Relaxed structures: P3121 GaPO4(0001) on P3121 AlPO4(0001)

2 cells of GaPO4(0001) on 2 of AlPO4(0001), with [1-210] along [2-1-10]; the film is strained by +1.0% and +1.0% in the plane and −0.4% along its normal. The learned potential PET-MAD placed the film on the substrate, for up to three pairs of terminations. DFT then relaxed up to 6 Å on each side of the interface, with the rest of the substrate held and the rest of the film rigid, and the same atoms of each slab alone.

The interface (12 Al, 12 Ga, 96 O and 24 P atoms), relaxed in r2SCAN+rVV10:
144
Lattice="-2.446 4.2365 0 -7.3379 -4.2365 0 0 0 57.6" pbc="T T F"
O -7.253 0.199 7.285
O -1.966 0.262 7.543
O -3.708 -1.406 8.637
P -7.622 -0.267 8.608
Al -0.705 0.899 8.627
O -8.403 -1.627 8.667
P -2.92 -0.179 8.698
O -6.313 -3.398 9.236
O -3.616 1.078 9.244
O -6.567 -0.412 9.732
O -1.594 -0.312 9.776
Al -6.031 -1.939 10.418
Al -3.649 2.307 10.463
O -4.549 -1.753 11.251
O -2.12 2.515 11.26
O -7.143 -2.449 11.692
O -4.676 1.803 11.764
P -6.07 1.966 12.344
P -1.183 1.973 12.331
O -6.548 0.618 12.866
O -1.656 0.618 12.866
O -8.492 -1.275 13.499
O -3.6 -1.275 13.499
Al -7.527 0 14.169
Al -2.635 0 14.169
O -6.046 -2.962 14.838
O -3.6 1.275 14.838
O -6.548 -0.618 15.471
O -1.656 -0.618 15.471
P -6.019 -1.952 15.982
P -3.573 2.284 15.982
O -4.599 -1.743 16.494
O -2.153 2.494 16.494
O -6.88 -2.48 17.127
O -4.434 1.756 17.127
Al -6.021 1.955 17.796
Al -1.129 1.955 17.796
O -6.642 0.482 18.465
O -1.75 0.481 18.465
O -8.421 -1.125 19.099
O -3.529 -1.125 19.099
P -7.529 0 19.61
P -2.638 0 19.61
O -5.975 -3.111 20.122
O -3.529 1.125 20.122
O -6.642 -0.482 20.755
O -1.75 -0.481 20.755
Al -6.021 -1.955 21.424
Al -3.575 2.282 21.424
O -4.434 -1.756 22.093
O -1.988 2.48 22.093
O -7.045 -2.494 22.727
O -4.599 1.743 22.727
P -8.465 -2.279 23.244
P -6.02 1.954 23.244
O -6.54 0.615 23.763
O -1.662 0.624 23.765
O -8.486 -1.265 24.39
O -3.609 -1.266 24.386
Al -7.507 -0.006 25.078
Al -2.655 0.016 25.065
O -6.015 -2.952 25.744
O -3.628 1.294 25.735
O -6.541 -0.62 26.399
O -1.7 -0.601 26.387
P -5.979 -1.95 26.899
P -3.585 2.305 26.883
O -2.142 2.556 27.335
O -4.549 -1.728 27.397
O -6.795 -2.507 28.07
O -4.404 1.764 28.059
Ga -8.462 -2.26 28.728
Al -6.002 1.949 28.727
O -1.769 0.404 29.361
O -6.666 0.469 29.375
O -3.534 -1.166 30.073
O -8.447 -1.111 30.141
P -2.667 0.005 30.538
P -7.552 0.06 30.557
O -6.025 -3.021 30.974
O -3.585 1.161 30.958
O -1.797 -0.374 31.742
O -6.665 -0.314 31.753
Ga -6.024 -1.885 32.402
Ga -3.576 2.302 32.387
O -4.333 -1.684 33.038
O -1.893 2.542 33.034
O -7.012 -2.508 33.805
O -4.565 1.715 33.805
P -6.025 1.934 34.223
P -1.135 1.934 34.223
O -6.613 0.57 34.611
O -1.721 0.57 34.611
O -8.574 -1.377 35.443
O -3.682 -1.377 35.443
Ga -7.577 0.012 36.063
Ga -2.685 0.012 36.063
O -6.12 -2.832 36.686
O -3.674 1.404 36.686
O -6.619 -0.544 37.517
O -1.727 -0.544 37.517
P -6.019 -1.904 37.899
P -3.573 2.332 37.899
O -4.551 -1.694 38.304
O -2.105 2.543 38.304
O -6.789 -2.518 39.074
O -4.343 1.718 39.074
Ga -6.023 1.938 39.731
Ga -1.131 1.938 39.731
O -6.677 0.362 40.365
O -1.785 0.362 40.365
O -8.49 -1.153 41.161
O -3.598 -1.153 41.161
P -7.575 0.013 41.558
P -2.683 0.013 41.558
O -6.045 -3.057 41.953
O -3.599 1.18 41.953
O -6.676 -0.337 42.75
O -1.784 -0.337 42.75
Ga -6.022 -1.912 43.384
Ga -3.577 2.324 43.384
O -4.343 -1.694 44.038
O -1.897 2.543 44.038
O -6.995 -2.509 44.814
O -4.55 1.728 44.814
P -6.02 1.932 45.216
P -1.128 1.932 45.216
O -1.713 0.579 45.616
O -6.602 0.59 45.688
O -8.569 -1.355 46.41
O -3.66 -1.333 46.406
Ga -7.593 -0.041 47.143
Ga -2.64 0.018 47.086
O -6.145 -2.925 47.842
O -3.765 1.333 47.789
O -6.146 -0.462 48.383
O -1.524 -0.493 48.409
P -3.215 2.489 48.894
P -5.772 -1.996 49.025
O -1.765 2.615 49.009
O -4.208 -1.895 49.051
Ga -5.333 1.084 49.062
O -4.029 1.857 50.089
O -6.418 -2.138 50.315

The strained slab of P3121 GaPO4(0001) alone (12 Ga, 48 O and 12 P atoms), relaxed in r2SCAN+rVV10:
72
Lattice="-2.446 4.2365 0 -7.3379 -4.2365 0 0 0 34.56" pbc="T T F"
O -7.219 0.231 6.672
O -2.088 0.185 6.927
Ga -0.778 0.96 7.945
O -8.552 -1.51 7.992
P -7.675 -0.206 7.975
O -3.894 -1.355 8.064
P -3.047 -0.165 8.13
O -6.358 -3.331 8.587
O -3.744 1.138 8.574
O -6.686 -0.325 9.166
O -1.773 -0.252 9.24
Ga -5.998 -1.869 9.843
Ga -3.662 2.339 9.919
O -4.421 -1.663 10.665
O -2.011 2.574 10.651
O -7.083 -2.463 11.242
O -4.618 1.747 11.344
P -6.062 1.941 11.801
P -1.174 1.953 11.776
O -6.613 0.57 12.188
O -1.721 0.57 12.188
O -8.574 -1.377 13.019
O -3.682 -1.377 13.019
Ga -7.577 0.012 13.639
Ga -2.685 0.012 13.639
O -6.12 -2.832 14.262
O -3.674 1.404 14.262
O -6.619 -0.544 15.093
O -1.727 -0.544 15.093
P -6.019 -1.904 15.475
P -3.573 2.332 15.475
O -4.551 -1.694 15.88
O -2.105 2.543 15.88
O -6.789 -2.518 16.65
O -4.343 1.718 16.65
Ga -6.023 1.938 17.307
Ga -1.131 1.938 17.307
O -6.677 0.362 17.941
O -1.785 0.362 17.941
O -8.49 -1.153 18.737
O -3.598 -1.153 18.737
P -7.575 0.013 19.134
P -2.683 0.013 19.134
O -6.045 -3.057 19.529
O -3.599 1.18 19.529
O -6.676 -0.337 20.326
O -1.784 -0.337 20.326
Ga -6.022 -1.912 20.96
Ga -3.577 2.324 20.96
O -4.343 -1.694 21.614
O -1.897 2.543 21.614
O -6.995 -2.509 22.39
O -4.55 1.728 22.39
P -6.02 1.932 22.792
P -1.128 1.932 22.792
O -1.713 0.579 23.192
O -6.602 0.59 23.264
O -8.569 -1.355 23.986
O -3.66 -1.333 23.982
Ga -7.593 -0.041 24.719
Ga -2.64 0.018 24.662
O -6.145 -2.925 25.418
O -3.765 1.333 25.365
O -6.146 -0.462 25.959
O -1.524 -0.493 25.985
P -3.215 2.489 26.47
P -5.772 -1.996 26.601
O -4.208 -1.895 26.627
Ga -5.333 1.084 26.638
O -1.765 2.615 26.585
O -4.029 1.857 27.665
O -6.418 -2.138 27.891
